Relaxed structures: Zn3Al2Se6

In Zn3Al2Se6, one Se atom in 24 (site 1 of 4) was replaced by S, I or Bi. All runs used one cell of 44 atoms, in which the atoms and the lattice relaxed.

Zn3Al2Se6 (R3), relaxed in r2SCAN+rVV10:
{"group": "R3", "cell": {"a": 6.824, "c": 19.239}, "sites": [["Al", "3a", 0, 0, 0.4993], ["Al", "3a", 0, 0, 0.8353], ["Se", "3a", 0, 0, 0.0533], ["Se", "3a", 0, 0, 0.3734], ["Se", "3a", 0, 0, 0.7097], ["Se", "9b", 0.0012, 0.3315, 0.2058], ["Zn", "9b", 0.0239, 0.352, 0.6664]]}

S substituting for Se (site 1 of 4) in Zn3Al2Se6 (R3), 1 in 24, relaxed in r2SCAN:
{"group": "R3", "cell": {"a": 13.709, "c": 19.27}, "sites": [["Al", "3a", 0, 0, 0.4988], ["Al", "3a", 0, 0, 0.8311], ["Al", "9b", 0.1666, 0.3335, 0.832], ["Al", "9b", 0.1666, 0.8329, 0.169], ["S", "3a", 0, 0, 0.7112], ["Se", "3a", 0, 0, 0.052], ["Se", "3a", 0, 0, 0.373], ["Se", "9b", 0.0002, 0.5007, 0.71], ["Se", "9b", 0.0011, 0.3337, 0.8727], ["Se", "9b", 0.0013, 0.8347, 0.8712], ["Se", "9b", 0.0015, 0.5009, 0.3728], ["Se", "9b", 0.1651, 0.1645, 0.5407], ["Se", "9b", 0.1663, 0.6674, 0.8726], ["Se", "9b", 0.1672, 0.3351, 0.3862], ["Zn", "9b", 0.0022, 0.8449, 0.9989], ["Zn", "9b", 0.0033, 0.3451, 0.0001], ["Zn", "9b", 0.01, 0.83, 0.3334], ["Zn", "9b", 0.1699, 0.1575, 0.6685]]}

S substituting for Se (site 1 of 4) in Zn3Al2Se6 (R3), 1 in 24, relaxed in PBEsol:
{"group": "R3", "cell": {"a": 13.594, "c": 19.122}, "sites": [["Al", "3a", 0, 0, 0.4994], ["Al", "3a", 0, 0, 0.8313], ["Al", "9b", 0.1666, 0.3335, 0.8327], ["Al", "9b", 0.1667, 0.8329, 0.1694], ["S", "3a", 0, 0, 0.7104], ["Se", "3a", 0, 0, 0.054], ["Se", "3a", 0, 0, 0.3727], ["Se", "9b", 0.0001, 0.5007, 0.7091], ["Se", "9b", 0.0015, 0.501, 0.3726], ["Se", "9b", 0.004, 0.8348, 0.5404], ["Se", "9b", 0.0042, 0.3339, 0.539], ["Se", "9b", 0.1629, 0.1625, 0.2056], ["Se", "9b", 0.1669, 0.6701, 0.5375], ["Se", "9b", 0.1673, 0.3351, 0.3882], ["Zn", "9b", 0.002, 0.8452, 0.9987], ["Zn", "9b", 0.003, 0.3455, 0.9998], ["Zn", "9b", 0.0107, 0.8303, 0.333], ["Zn", "9b", 0.1701, 0.1575, 0.6683]]}

S substituting for Se (site 1 of 4) in Zn3Al2Se6 (R3), 1 in 24, relaxed in r2SCAN+rVV10:
{"group": "R3", "cell": {"a": 13.615, "c": 19.191}, "sites": [["Al", "3a", 0, 0, 0.4991], ["Al", "3a", 0, 0, 0.8311], ["Al", "9b", 0.1666, 0.3335, 0.8323], ["Al", "9b", 0.1666, 0.8329, 0.169], ["S", "3a", 0, 0, 0.711], ["Se", "3a", 0, 0, 0.053], ["Se", "3a", 0, 0, 0.3732], ["Se", "9b", 0.0002, 0.5007, 0.7097], ["Se", "9b", 0.0015, 0.501, 0.373], ["Se", "9b", 0.0018, 0.8348, 0.5405], ["Se", "9b", 0.0019, 0.3339, 0.5392], ["Se", "9b", 0.1653, 0.1647, 0.2058], ["Se", "9b", 0.1668, 0.6678, 0.5378], ["Se", "9b", 0.1672, 0.335, 0.3871], ["Zn", "9b", 0.0018, 0.8448, 0.9987], ["Zn", "9b", 0.003, 0.3451, 0.9998], ["Zn", "9b", 0.0103, 0.8303, 0.3331], ["Zn", "9b", 0.1701, 0.1577, 0.6682]]}

I substituting for Se (site 1 of 4) in Zn3Al2Se6 (R3), 1 in 24, relaxed in r2SCAN:
{"group": "R3", "cell": {"a": 13.829, "c": 19.497}, "sites": [["Al", "3a", 0, 0, 0.499], ["Al", "3a", 0, 0, 0.897], ["Al", "9b", 0.0004, 0.5012, 0.5005], ["Al", "9b", 0.0013, 0.5008, 0.8343], ["I", "3a", 0, 0, 0.7144], ["Se", "3a", 0, 0, 0.0251], ["Se", "3a", 0, 0, 0.3736], ["Se", "9b", 0.0024, 0.3348, 0.8718], ["Se", "9b", 0.0024, 0.5022, 0.0504], ["Se", "9b", 0.0033, 0.4995, 0.3753], ["Se", "9b", 0.162, 0.6687, 0.5402], ["Se", "9b", 0.1653, 0.1647, 0.2037], ["Se", "9b", 0.167, 0.6678, 0.2034], ["Se", "9b", 0.1671, 0.3375, 0.0434], ["Zn", "9b", 0.0016, 0.8251, 0.0004], ["Zn", "9b", 0.0031, 0.3468, 0.9979], ["Zn", "9b", 0.0091, 0.8341, 0.3312], ["Zn", "9b", 0.1583, 0.6788, 0.3279]]}

I substituting for Se (site 1 of 4) in Zn3Al2Se6 (R3), 1 in 24, relaxed in PBEsol:
{"group": "R3", "cell": {"a": 13.726, "c": 19.24}, "sites": [["Al", "3a", 0, 0, 0.5009], ["Al", "3a", 0, 0, 0.8957], ["Al", "9b", 0.0002, 0.5012, 0.8356], ["Al", "9b", 0.0017, 0.5022, 0.5022], ["I", "3a", 0, 0, 0.715], ["Se", "3a", 0, 0, 0.0266], ["Se", "3a", 0, 0, 0.3734], ["Se", "9b", 0.0019, 0.5021, 0.0519], ["Se", "9b", 0.0036, 0.3335, 0.5377], ["Se", "9b", 0.0037, 0.4992, 0.3752], ["Se", "9b", 0.0067, 0.8332, 0.536], ["Se", "9b", 0.1613, 0.1606, 0.2033], ["Se", "9b", 0.1633, 0.6755, 0.5388], ["Se", "9b", 0.1673, 0.3373, 0.0424], ["Zn", "9b", 0.0006, 0.825, 0.9999], ["Zn", "9b", 0.0029, 0.3469, 0.9977], ["Zn", "9b", 0.0094, 0.8338, 0.3311], ["Zn", "9b", 0.158, 0.6784, 0.3278]]}

I substituting for Se (site 1 of 4) in Zn3Al2Se6 (R3), 1 in 24, relaxed in r2SCAN+rVV10:
{"group": "R3", "cell": {"a": 13.734, "c": 19.393}, "sites": [["Al", "3a", 0, 0, 0.4996], ["Al", "3a", 0, 0, 0.8975], ["Al", "9b", 0.0005, 0.5015, 0.501], ["Al", "9b", 0.0014, 0.5011, 0.8344], ["I", "3a", 0, 0, 0.7146], ["Se", "3a", 0, 0, 0.0268], ["Se", "3a", 0, 0, 0.3739], ["Se", "9b", 0.0007, 0.334, 0.5382], ["Se", "9b", 0.0015, 0.8323, 0.5365], ["Se", "9b", 0.0024, 0.5023, 0.0514], ["Se", "9b", 0.0034, 0.4993, 0.3756], ["Se", "9b", 0.1624, 0.1618, 0.2033], ["Se", "9b", 0.1624, 0.6714, 0.5397], ["Se", "9b", 0.1672, 0.3377, 0.043], ["Zn", "9b", 0.0012, 0.8249, 0.0002], ["Zn", "9b", 0.0028, 0.3471, 0.9975], ["Zn", "9b", 0.0095, 0.8344, 0.3308], ["Zn", "9b", 0.158, 0.6787, 0.3278]]}

Bi substituting for Se (site 1 of 4) in Zn3Al2Se6 (R3), 1 in 24, spin-polarized, relaxed in r2SCAN:
{"group": "R3", "cell": {"a": 13.778, "c": 19.529}, "sites": [["Al", "3a", 0, 0, 0.4985], ["Al", "3a", 0, 0, 0.8436], ["Al", "9b", 0.0007, 0.4997, 0.8344], ["Al", "9b", 0.0014, 0.5014, 0.5006], ["Bi", "3a", 0, 0, 0.708], ["Se", "3a", 0, 0, 0.0544], ["Se", "3a", 0, 0, 0.3733], ["Se", "9b", 0.0008, 0.8324, 0.5346], ["Se", "9b", 0.001, 0.5018, 0.0502], ["Se", "9b", 0.0017, 0.8326, 0.8778], ["Se", "9b", 0.0018, 0.3344, 0.873], ["Se", "9b", 0.1652, 0.3341, 0.0437], ["Se", "9b", 0.1653, 0.6674, 0.8728], ["Se", "9b", 0.1677, 0.3355, 0.7086], ["Zn", "9b", 0.0015, 0.3448, 0.9996], ["Zn", "9b", 0.0049, 0.8463, 0.003], ["Zn", "9b", 0.0071, 0.8306, 0.3326], ["Zn", "9b", 0.1578, 0.6763, 0.3267]]}

Bi substituting for Se (site 1 of 4) in Zn3Al2Se6 (R3), 1 in 24, spin-polarized, relaxed in PBEsol (doubtful):
{"group": "R3", "cell": {"a": 13.656, "c": 19.361}, "sites": [["Al", "3a", 0, 0, 0.4998], ["Al", "3a", 0, 0, 0.8428], ["Al", "9b", 0.0008, 0.4999, 0.8348], ["Al", "9b", 0.0017, 0.5015, 0.5013], ["Bi", "3a", 0, 0, 0.7062], ["Se", "3a", 0, 0, 0.0568], ["Se", "3a", 0, 0, 0.3734], ["Se", "9b", 0.0007, 0.502, 0.0525], ["Se", "9b", 0.0034, 0.3336, 0.5395], ["Se", "9b", 0.006, 0.832, 0.5338], ["Se", "9b", 0.1642, 0.1634, 0.206], ["Se", "9b", 0.1647, 0.6699, 0.5441], ["Se", "9b", 0.1651, 0.3338, 0.0428], ["Se", "9b", 0.1676, 0.3354, 0.7083], ["Zn", "9b", 0.0012, 0.3454, 0.9995], ["Zn", "9b", 0.0044, 0.8467, 0.0026], ["Zn", "9b", 0.0076, 0.8308, 0.3325], ["Zn", "9b", 0.1573, 0.6767, 0.3261]]}

Bi substituting for Se (site 1 of 4) in Zn3Al2Se6 (R3), 1 in 24, spin-polarized, relaxed in r2SCAN+rVV10:
{"group": "R3", "cell": {"a": 13.68, "c": 19.44}, "sites": [["Al", "3a", 0, 0, 0.4991], ["Al", "3a", 0, 0, 0.8433], ["Al", "9b", 0.0007, 0.4997, 0.8344], ["Al", "9b", 0.0016, 0.5015, 0.5009], ["Bi", "3a", 0, 0, 0.7074], ["Se", "3a", 0, 0, 0.0554], ["Se", "3a", 0, 0, 0.3736], ["Se", "9b", 0.0007, 0.5016, 0.0513], ["Se", "9b", 0.0014, 0.334, 0.5396], ["Se", "9b", 0.0032, 0.8322, 0.5343], ["Se", "9b", 0.1644, 0.6677, 0.5442], ["Se", "9b", 0.1652, 0.3341, 0.0434], ["Se", "9b", 0.1664, 0.1657, 0.2061], ["Se", "9b", 0.1677, 0.3355, 0.7088], ["Zn", "9b", 0.0009, 0.3447, 0.9993], ["Zn", "9b", 0.0047, 0.8464, 0.0027], ["Zn", "9b", 0.0075, 0.8309, 0.3325], ["Zn", "9b", 0.1572, 0.6764, 0.3263]]}
